Relaxed structures from a DFT study of the reaction O-SiMe3* + ZnEt2 → O-ZnEt* + SiMe3Et (inhibitor's displacement; following O-H* + SiMe3(NMe2) → O-SiMe3* + HNMe2; the grafted Si is bonded to one O of the surface) on hydroxylated α-Al2O3(0001), with 15.3 bridging OH per nm²

They can include metastable forms and reference structures, such as a clean host or a free molecule. Learned potentials proposed many of the starting structures, and made any amorphous part.

A slab (Al49C2H25O84Zn), relaxed in r2SCAN+rVV10 with the first 35 atoms held:
161
Lattice="12.5758 0 0 -6.2879 10.891 0 0 0 25" pbc="T T F"
Al 0.001 0 6
Al 8.085 1.556 6
Al 3.594 3.112 6
Al -0.897 4.668 6
Al 7.187 6.224 6
Al 2.696 7.78 6
Al -1.796 9.335 6
O 11.002 0.59 6.137
O 1.299 1.069 6.137
O 3.871 1.453 6.137
O 6.511 2.146 6.137
O 9.383 2.625 6.137
O -0.621 3.009 6.137
O 2.019 3.702 6.137
O 4.892 4.181 6.137
O 7.464 4.565 6.137
O -2.472 5.258 6.137
O 0.401 5.737 6.137
O 2.972 6.121 6.137
O 5.612 6.814 6.137
O -4.091 7.293 6.137
O -1.519 7.677 6.137
O 1.121 8.369 6.137
O 3.994 8.848 6.137
O 6.565 9.233 6.137
O -3.37 9.925 6.137
O -0.498 10.404 6.137
O 2.074 10.788 6.137
Al 5.39 1.038 7.002
Al 0.899 2.594 7.002
Al 8.984 4.149 7.002
Al 4.492 5.705 7.002
Al 0.001 7.261 7.002
Al -4.49 8.817 7.002
Al 3.594 10.373 7.002
Al 2.695 0.521 7.281
Al 10.781 2.075 7.282
Al 6.288 3.631 7.281
Al 1.797 5.186 7.283
Al -2.694 6.741 7.28
Al 5.391 8.298 7.28
Al 0.899 9.854 7.279
O 4.277 0.065 8.281
O 6.789 0.558 8.281
O 9.599 0.932 8.279
O -0.216 1.621 8.281
O 2.297 2.116 8.279
O 5.105 2.488 8.28
O 7.868 3.175 8.281
O 10.382 3.671 8.278
O 0.614 4.044 8.278
O 3.377 4.733 8.279
O 5.89 5.226 8.276
O 8.698 5.6 8.278
O -1.116 6.292 8.281
O 1.397 6.785 8.278
O 4.208 7.157 8.277
O 6.972 7.845 8.28
O -3.09 8.336 8.28
O -0.285 8.714 8.277
O 2.481 9.402 8.277
O 4.994 9.894 8.28
O -4.773 10.267 8.279
Al 8.088 1.554 9.149
Al 2.697 7.779 9.144
Al -1.793 9.334 9.142
Al 0.004 0.002 9.153
Al 3.589 3.114 9.157
Al -0.895 4.668 9.152
Al 7.185 6.22 9.151
Al 5.385 1.044 9.611
Al 0.901 2.601 9.619
Al 8.979 4.148 9.61
Al 4.485 5.703 9.614
Al 0.004 7.255 9.612
Al -4.496 8.815 9.61
Al 3.598 10.368 9.61
O 8.37 0.119 10.467
O 11.186 0.473 10.47
O 1.111 0.962 10.465
O 3.866 1.675 10.463
O 6.697 2.029 10.471
O 9.199 2.517 10.466
O -0.624 3.226 10.469
O 2.196 3.597 10.478
O 4.708 4.073 10.463
O 7.462 4.785 10.464
O -2.295 5.141 10.466
O 0.202 5.625 10.463
O 2.961 6.339 10.453
O 5.801 6.699 10.462
O 8.302 7.187 10.465
O -1.508 7.901 10.479
O 1.295 8.283 10.456
O 3.803 8.738 10.467
O 6.564 9.454 10.464
O -3.185 9.811 10.463
O -0.681 10.302 10.474
Al 2.691 0.52 11.387
Al 10.783 2.064 11.391
Al 6.285 3.628 11.39
Al -2.697 6.733 11.385
Al 5.394 8.294 11.388
Al 0.913 9.865 11.361
Al 1.781 5.212 11.46
Al 12.554 0.015 11.727
Al 8.073 1.586 11.719
Al 3.563 3.141 11.723
Al -0.926 4.666 11.718
Al 7.164 6.24 11.722
Al 2.681 7.743 11.699
Al -1.831 9.348 11.701
H -0.518 6.743 12.536
O 4.236 7.312 12.538
O 6.972 0.436 12.621
H 4.791 0.639 12.63
O 9.603 1.091 12.575
O -0.422 1.536 12.631
O 2.442 1.994 12.601
O 5.11 2.643 12.564
O 7.662 3.097 12.629
O 10.523 3.544 12.612
O 0.602 4.225 12.605
O 3.165 4.64 12.632
O 6.044 5.106 12.613
O 8.708 5.767 12.572
O -1.319 6.202 12.618
O 1.536 6.695 12.592
O 6.769 7.764 12.626
O -2.933 8.218 12.612
O 2.267 9.272 12.647
O 5.133 9.775 12.61
O -4.767 10.427 12.565
O -2.214 10.873 12.621
H 0.328 2.154 12.667
H 8.413 3.715 12.657
H 3.886 5.286 12.689
H 7.522 8.378 12.651
O -0.297 8.964 12.689
H 3.041 9.861 12.72
H 7.422 0.171 13.427
H -1.645 3.274 13.438
H 6.442 4.818 13.438
H -2.513 7.933 13.428
H 5.514 9.479 13.44
H -0.381 9.625 13.388
H 9.772 1.382 13.471
H 2.804 1.736 13.452
H 5.266 2.911 13.47
H 0.782 4.603 13.468
H 8.86 6.045 13.475
H 4.404 7.448 13.469
H -4.596 10.675 13.474
Zn 1.08 7.735 14.028
H -0.007 10.37 15.359
H -1.281 9.168 15.498
C 0.728 8.351 15.825
C -0.313 9.472 15.908
H 1.671 8.691 16.265
H 0.405 7.507 16.441
H -0.495 9.796 16.939

A slab (Al49C2H25O84Zn), relaxed in r2SCAN+rVV10 with the first 35 atoms held:
161
Lattice="12.5758 0 0 -6.2879 10.891 0 0 0 25" pbc="T T F"
Al 0.001 0 6
Al 8.085 1.556 6
Al 3.594 3.112 6
Al -0.897 4.668 6
Al 7.187 6.224 6
Al 2.696 7.78 6
Al -1.796 9.335 6
O 11.002 0.59 6.137
O 1.299 1.069 6.137
O 3.871 1.453 6.137
O 6.511 2.146 6.137
O 9.383 2.625 6.137
O -0.621 3.009 6.137
O 2.019 3.702 6.137
O 4.892 4.181 6.137
O 7.464 4.565 6.137
O -2.472 5.258 6.137
O 0.401 5.737 6.137
O 2.972 6.121 6.137
O 5.612 6.814 6.137
O -4.091 7.293 6.137
O -1.519 7.677 6.137
O 1.121 8.369 6.137
O 3.994 8.848 6.137
O 6.565 9.233 6.137
O -3.37 9.925 6.137
O -0.498 10.404 6.137
O 2.074 10.788 6.137
Al 5.39 1.038 7.002
Al 0.899 2.594 7.002
Al 8.984 4.149 7.002
Al 4.492 5.705 7.002
Al 0.001 7.261 7.002
Al -4.49 8.817 7.002
Al 3.594 10.373 7.002
Al 2.694 0.521 7.281
Al 10.781 2.075 7.282
Al 6.288 3.631 7.281
Al 1.797 5.186 7.283
Al -2.694 6.741 7.28
Al 5.391 8.298 7.281
Al 0.899 9.854 7.279
O 4.277 0.066 8.281
O 6.79 0.558 8.281
O 9.599 0.932 8.279
O -0.216 1.621 8.281
O 2.297 2.116 8.279
O 5.106 2.488 8.28
O 7.868 3.176 8.281
O 10.382 3.671 8.279
O 0.613 4.044 8.278
O 3.377 4.733 8.278
O 5.89 5.226 8.276
O 8.698 5.6 8.278
O -1.117 6.292 8.281
O 1.397 6.785 8.278
O 4.208 7.156 8.278
O 6.972 7.844 8.28
O -3.09 8.336 8.28
O -0.285 8.714 8.276
O 2.48 9.402 8.278
O 4.993 9.894 8.28
O -4.774 10.267 8.279
Al 8.088 1.555 9.148
Al 2.697 7.778 9.146
Al -1.793 9.335 9.141
Al 0.004 0.001 9.153
Al 3.59 3.114 9.156
Al -0.895 4.668 9.153
Al 7.185 6.22 9.152
Al 5.385 1.044 9.61
Al 0.9 2.6 9.619
Al 8.98 4.149 9.61
Al 4.485 5.703 9.614
Al 0.004 7.256 9.611
Al -4.496 8.815 9.609
Al 3.597 10.367 9.61
O 8.37 0.119 10.468
O 11.186 0.473 10.47
O 1.111 0.962 10.465
O 3.867 1.675 10.462
O 6.697 2.03 10.471
O 9.198 2.517 10.466
O -0.625 3.225 10.469
O 2.196 3.597 10.478
O 4.707 4.073 10.462
O 7.462 4.785 10.464
O -2.295 5.14 10.467
O 0.201 5.625 10.463
O 2.961 6.339 10.454
O 5.8 6.698 10.463
O 8.302 7.187 10.466
O -1.509 7.901 10.478
O 1.294 8.281 10.456
O 3.803 8.738 10.467
O 6.564 9.455 10.465
O -3.187 9.813 10.463
O -0.681 10.303 10.472
Al 2.69 0.522 11.385
Al 10.782 2.062 11.39
Al 6.285 3.629 11.389
Al -2.697 6.733 11.387
Al 5.394 8.294 11.389
Al 0.914 9.865 11.36
Al 1.78 5.211 11.458
Al 12.554 0.014 11.727
Al 8.072 1.586 11.719
Al 3.562 3.142 11.722
Al -0.928 4.664 11.719
Al 7.165 6.24 11.724
Al 2.681 7.743 11.703
Al -1.834 9.349 11.699
H -0.514 6.737 12.521
O 4.236 7.309 12.539
O 6.969 0.436 12.623
H 4.795 0.638 12.626
O 9.602 1.09 12.576
O -0.422 1.535 12.63
O 2.443 1.993 12.603
O 5.108 2.645 12.564
O 7.663 3.097 12.63
O 10.524 3.542 12.615
O 0.602 4.223 12.602
O 3.164 4.64 12.631
O 6.046 5.105 12.614
O 8.709 5.768 12.575
O -1.316 6.201 12.618
O 1.537 6.693 12.593
O 6.77 7.763 12.627
O -2.933 8.217 12.61
O 2.264 9.272 12.647
O 5.134 9.774 12.609
O -4.767 10.428 12.566
O -2.213 10.874 12.622
H 0.329 2.152 12.666
H 8.413 3.716 12.657
H 3.882 5.289 12.69
H 7.523 8.377 12.653
O -0.299 8.966 12.68
H 3.035 9.865 12.722
H 7.416 0.178 13.434
H 2.821 1.724 13.443
H -1.635 3.268 13.436
H 6.449 4.814 13.435
H -2.52 7.942 13.434
H 5.515 9.479 13.44
H -0.37 9.628 13.378
H 9.767 1.395 13.468
H 5.262 2.918 13.469
H 0.788 4.593 13.468
H 8.859 6.048 13.478
H 4.403 7.448 13.47
H -4.602 10.685 13.473
Zn 1.032 7.715 14.02
H -1.527 8.971 15.244
H -1.431 7.315 15.83
C 0.504 8.33 15.775
H 0.888 9.347 15.92
C -1.018 8.319 15.962
H 0.975 7.725 16.553
H -1.316 8.666 16.958

A slab (Al49C2H25O84Zn), relaxed in r2SCAN+rVV10 with the first 35 atoms held:
161
Lattice="12.5758 0 0 -6.2879 10.891 0 0 0 25" pbc="T T F"
Al 0.001 0 6
Al 8.085 1.556 6
Al 3.594 3.112 6
Al -0.897 4.668 6
Al 7.187 6.224 6
Al 2.696 7.78 6
Al -1.796 9.335 6
O 11.002 0.59 6.137
O 1.299 1.069 6.137
O 3.871 1.453 6.137
O 6.511 2.146 6.137
O 9.383 2.625 6.137
O -0.621 3.009 6.137
O 2.019 3.702 6.137
O 4.892 4.181 6.137
O 7.464 4.565 6.137
O -2.472 5.258 6.137
O 0.401 5.737 6.137
O 2.972 6.121 6.137
O 5.612 6.814 6.137
O -4.091 7.293 6.137
O -1.519 7.677 6.137
O 1.121 8.369 6.137
O 3.994 8.848 6.137
O 6.565 9.233 6.137
O -3.37 9.925 6.137
O -0.498 10.404 6.137
O 2.074 10.788 6.137
Al 5.39 1.038 7.002
Al 0.899 2.594 7.002
Al 8.984 4.149 7.002
Al 4.492 5.705 7.002
Al 0.001 7.261 7.002
Al -4.49 8.817 7.002
Al 3.594 10.373 7.002
Al 2.695 0.517 7.281
Al 10.779 2.074 7.282
Al 6.291 3.63 7.28
Al 1.796 5.19 7.28
Al -2.693 6.743 7.28
Al 5.389 8.298 7.281
Al 0.899 9.854 7.282
O 4.271 0.069 8.285
O 6.786 0.56 8.279
O 9.599 0.933 8.28
O -0.216 1.62 8.283
O 2.295 2.115 8.284
O 5.104 2.489 8.281
O 7.87 3.175 8.282
O 10.386 3.667 8.281
O 0.613 4.041 8.28
O 3.377 4.731 8.276
O 5.893 5.224 8.277
O 8.703 5.598 8.279
O -1.118 6.291 8.276
O 1.399 6.784 8.276
O 4.212 7.157 8.275
O 6.973 7.842 8.281
O -3.094 8.34 8.277
O -0.288 8.716 8.275
O 2.481 9.403 8.278
O 4.993 9.893 8.277
O -4.776 10.269 8.281
Al 3.593 3.115 9.142
Al 6.285 10.886 9.149
Al 8.087 1.552 9.153
Al -0.899 4.672 9.151
Al 7.194 6.218 9.152
Al 2.699 7.784 9.164
Al -1.797 9.334 9.154
Al 5.385 1.039 9.613
Al 0.894 2.593 9.608
Al 8.987 4.144 9.616
Al 4.499 5.71 9.6
Al -0.002 7.272 9.609
Al -4.495 8.809 9.612
Al 3.586 10.365 9.616
O 0.202 5.621 10.439
O 2.986 6.349 10.435
O 1.304 8.271 10.448
O 8.357 0.124 10.463
O 11.183 0.469 10.471
O 1.103 0.963 10.476
O 3.854 1.685 10.473
O 6.69 2.036 10.47
O 9.202 2.518 10.473
O -0.609 3.215 10.488
O 2.195 3.606 10.48
O 4.708 4.076 10.463
O 7.467 4.784 10.465
O -2.28 5.132 10.471
O 5.805 6.692 10.464
O 8.309 7.182 10.469
O -1.522 7.904 10.46
O 3.801 8.74 10.471
O 6.556 9.443 10.462
O -3.192 9.812 10.468
O -0.695 10.305 10.469
Al 1.795 5.262 11.338
Al 2.682 0.513 11.371
Al 10.783 2.061 11.401
Al 6.296 3.627 11.391
Al -2.671 6.734 11.389
Al 5.373 8.269 11.388
Al 0.898 9.854 11.387
Al 8.063 1.574 11.727
Al 3.585 3.146 11.7
Al -0.892 4.667 11.729
Al 7.181 6.237 11.722
Al -1.823 9.366 11.732
Al 6.243 10.857 11.717
Al 2.633 7.778 11.77
O 4.036 0.015 12.621
O 6.926 0.453 12.601
O 9.602 1.097 12.571
O 2.378 2.071 12.618
O 5.097 2.656 12.575
O 7.661 3.096 12.629
O -2.005 3.539 12.624
O 3.207 4.669 12.621
O 6.044 5.109 12.604
H 3.959 5.291 12.623
O 8.725 5.76 12.569
O -1.281 6.202 12.608
O 1.532 6.645 12.561
H -0.496 6.783 12.611
O 4.213 7.297 12.558
O 6.767 7.751 12.627
O -2.929 8.217 12.621
H 7.52 8.364 12.642
O -0.281 8.898 12.557
O 2.26 9.326 12.634
O 5.123 9.738 12.608
O -4.769 10.443 12.554
H 4.796 0.621 12.654
O -0.452 1.458 12.671
H 0.393 1.91 12.747
H 1.078 3.418 12.708
H 8.407 3.719 12.654
O 0.672 4.295 12.658
H 3.021 9.93 12.65
H 7.289 0.163 13.441
H 6.409 4.835 13.449
H -2.514 7.926 13.437
H 9.768 1.338 13.482
H 2.745 1.782 13.459
H 5.249 2.93 13.48
H -1.63 3.29 13.471
H 8.886 6.014 13.478
H 4.374 7.511 13.477
H -0.056 9.04 13.475
H 5.489 9.461 13.45
H -4.561 10.569 13.478
Zn 1.769 5.603 14.081
H 3.464 3.412 15.333
H 4.299 4.914 15.681
C 2.125 5.048 15.897
C 3.456 4.288 15.989
H 1.308 4.408 16.245
H 2.143 5.907 16.574
H 3.668 3.933 17.004

A slab (Al49C2H25O84Zn), relaxed in r2SCAN+rVV10 with the first 35 atoms held:
161
Lattice="12.5758 0 0 -6.2879 10.891 0 0 0 25" pbc="T T F"
Al 0.001 0 6
Al 8.085 1.556 6
Al 3.594 3.112 6
Al -0.897 4.668 6
Al 7.187 6.224 6
Al 2.696 7.78 6
Al -1.796 9.335 6
O 11.002 0.59 6.137
O 1.299 1.069 6.137
O 3.871 1.453 6.137
O 6.511 2.146 6.137
O 9.383 2.625 6.137
O -0.621 3.009 6.137
O 2.019 3.702 6.137
O 4.892 4.181 6.137
O 7.464 4.565 6.137
O -2.472 5.258 6.137
O 0.401 5.737 6.137
O 2.972 6.121 6.137
O 5.612 6.814 6.137
O -4.091 7.293 6.137
O -1.519 7.677 6.137
O 1.121 8.369 6.137
O 3.994 8.848 6.137
O 6.565 9.233 6.137
O -3.37 9.925 6.137
O -0.498 10.404 6.137
O 2.074 10.788 6.137
Al 5.39 1.038 7.002
Al 0.899 2.594 7.002
Al 8.984 4.149 7.002
Al 4.492 5.705 7.002
Al 0.001 7.261 7.002
Al -4.49 8.817 7.002
Al 3.594 10.373 7.002
Al 2.695 0.519 7.282
Al 10.78 2.074 7.281
Al 6.289 3.63 7.28
Al 1.796 5.188 7.281
Al -2.694 6.743 7.28
Al 5.39 8.299 7.281
Al 0.899 9.853 7.281
O 4.274 0.065 8.281
O 6.788 0.558 8.277
O 9.598 0.933 8.279
O -0.215 1.622 8.281
O 2.297 2.118 8.283
O 5.105 2.489 8.279
O 7.868 3.177 8.281
O 10.382 3.67 8.278
O 0.617 4.043 8.28
O 3.376 4.733 8.282
O 5.89 5.226 8.28
O 8.699 5.6 8.278
O -1.116 6.288 8.276
O 1.401 6.782 8.278
O 4.209 7.157 8.279
O 6.969 7.843 8.282
O -3.094 8.337 8.277
O -0.286 8.712 8.276
O 2.481 9.402 8.279
O 4.993 9.894 8.278
O -4.775 10.268 8.279
Al 3.595 3.113 9.149
Al -0.897 4.668 9.146
Al 0.001 -0.001 9.151
Al 8.086 1.553 9.151
Al 7.189 6.221 9.15
Al 2.698 7.781 9.157
Al -1.797 9.331 9.151
Al 5.386 1.034 9.609
Al 0.899 2.597 9.617
Al 8.98 4.148 9.611
Al 4.489 5.705 9.607
Al -0.003 7.262 9.61
Al -4.495 8.815 9.612
Al 3.59 10.372 9.613
O 8.359 0.122 10.462
O 11.186 0.477 10.47
O 1.114 0.964 10.468
O 3.862 1.671 10.46
O 6.694 2.031 10.462
O 9.196 2.519 10.467
O -0.621 3.229 10.465
O 2.201 3.6 10.491
O 4.702 4.071 10.466
O 7.458 4.788 10.464
O -2.29 5.142 10.466
O 0.209 5.628 10.452
O 2.985 6.344 10.467
O 5.788 6.7 10.474
O 8.297 7.184 10.467
O -1.523 7.897 10.459
O 1.304 8.264 10.453
O 3.802 8.746 10.474
O 6.562 9.456 10.463
O -3.189 9.807 10.469
O -0.688 10.297 10.464
Al 2.694 0.505 11.389
Al 10.779 2.071 11.391
Al 6.291 3.621 11.378
Al 1.786 5.221 11.399
Al -2.687 6.735 11.389
Al 5.383 8.299 11.379
Al 0.897 9.855 11.382
Al 12.554 0.022 11.722
Al 8.062 1.575 11.724
Al 3.565 3.101 11.715
Al -0.915 4.677 11.711
Al 7.165 6.245 11.721
Al 2.63 7.783 11.738
Al -1.816 9.347 11.725
O 6.93 0.447 12.603
H 4.826 0.586 12.645
O 9.602 1.097 12.567
O -0.425 1.539 12.631
O 2.445 1.99 12.617
O 5.117 2.641 12.551
O 7.655 3.1 12.624
O -2.044 3.553 12.606
O 0.627 4.215 12.593
O 3.268 4.651 12.649
H 4.117 5.133 12.551
O 6.016 5.114 12.594
O 8.702 5.763 12.57
O -1.305 6.199 12.621
O 1.589 6.62 12.626
H -0.531 6.792 12.638
O 4.198 7.362 12.635
O 6.758 7.763 12.623
O -2.937 8.212 12.613
H 7.51 8.379 12.646
O -0.27 8.873 12.552
O 2.261 9.325 12.628
O 5.15 9.779 12.621
H 3.014 9.939 12.643
O -4.77 10.427 12.568
O -2.221 10.869 12.626
H 0.324 2.157 12.673
H 8.406 3.717 12.652
H 7.308 0.154 13.436
H 2.834 1.705 13.447
H -1.655 3.275 13.439
H 6.362 4.844 13.448
H 4.375 7.842 13.447
H -2.537 7.927 13.439
H 5.582 9.509 13.437
H 9.776 1.338 13.476
H 5.301 2.845 13.467
H 0.66 4.646 13.45
H 8.865 6.02 13.477
H -0.067 9.055 13.468
H -4.599 10.679 13.475
Zn 2.637 6.144 14.084
H 5.378 6.93 15.174
C 3.436 6.155 15.841
H 4.272 8.175 15.751
C 4.607 7.145 15.92
H 3.792 5.144 16.065
H 2.697 6.392 16.61
H 5.096 7.134 16.899

A molecule (C5H14Si), relaxed in r2SCAN+rVV10:
20
C5H14Si
Si -0.354 0.34 0.039
C -2.128 0.711 -0.431
H -2.261 0.703 -1.516
H -2.814 -0.028 -0.009
H -2.439 1.693 -0.068
C -0.185 0.347 1.906
H 0.851 0.195 2.217
H -0.788 -0.441 2.363
H -0.515 1.3 2.325
C 0.773 1.649 -0.688
H 0.705 1.671 -1.778
H 1.818 1.473 -0.424
H 0.507 2.644 -0.322
C 1.552 -1.785 -0.317
C 0.119 -1.35 -0.635
H 1.727 -1.827 0.76
H 1.778 -2.775 -0.721
H 2.282 -1.09 -0.738
H -0.036 -1.343 -1.72
H -0.591 -2.087 -0.241
